Monoclinic LaLu5Bi2O6 from first principles

This crystal was built from La3BiO3 (C2/m; itself a constructed crystal) by replacing 83.3% of the La by Lu in an ordered pattern.

Method
r2SCAN: meta-GGA DFT, gave the structure
HSE06: hybrid DFT, relaxed for itself
PBEsol: plane-wave DFT, relaxed for itself

Computing times, on virtual CPUs of a shared AMD EPYC server
Method | k-points | One run
r2SCAN | 8×8×8 | 2 min on 6 CPUs
PBEsol | 8×8×8 | 1.9 min on 4 CPUs
HSE06 | 4×4×4 | 2 min on 4 CPUs
One run is the wall time to compute the 14-atom cell from scratch, at fixed geometry with those k-points, plus any analysis of its bands, orbitals and charges, which differs between methods. Semilocal runs correct the energies, forces and stresses of HSE06 for a coarse k-mesh, and a single run's time leaves them out.

Spin-orbit coupling is left out of the properties listed below, though the crystal holds Bi. The HSE06 k-mesh is coarse, which can put its gap about 0.05 eV off. The density of states is a broadened average over interpolated bands, and can be 20% or more from the value at the Fermi level itself.

Properties
Method | Band gap (eV) | Formation energy (eV/atom) | Volume per atom (Å³) | Density of states within 0.4 eV of E_F (states/eV per atom)
r2SCAN | 0.12 | −2.966 | 18.39 | n/a
HSE06 | 0.43 | −2.852 | 18.52 | n/a
PBEsol | 0.00 | −2.758 | 18.06 | 0.24

Stability
At 0 K, r2SCAN finds no imaginary vibration at the zone centre.

Structure
data_LaLu5Bi2O6
_symmetry_space_group_name_H-M 'Cm'
_symmetry_Int_Tables_number 8
_cell_length_a 12.782
_cell_length_b 3.845
_cell_length_c 11.555
_cell_angle_alpha 90
_cell_angle_beta 114.97
_cell_angle_gamma 90
loop_
_atom_site_label
_atom_site_fract_x
_atom_site_fract_y
_atom_site_fract_z
O1 0.0867 0 0.2067
O2 0.9286 0 0.8548
O3 0.3123 0 0.5886
O4 0.6963 0 0.412
O5 0.3069 0 0.9598
O6 0.652 0 0.0163
Lu1 0.1292 0 0.4387
Lu2 0.8791 0 0.5405
Lu3 0.1166 0 0.9104
La1 0.8842 0 0.0746
Lu4 0.3343 0 0.7846
Lu5 0.675 0 0.2151
Bi1 0.3932 0 0.318
Bi2 0.6057 0 0.6799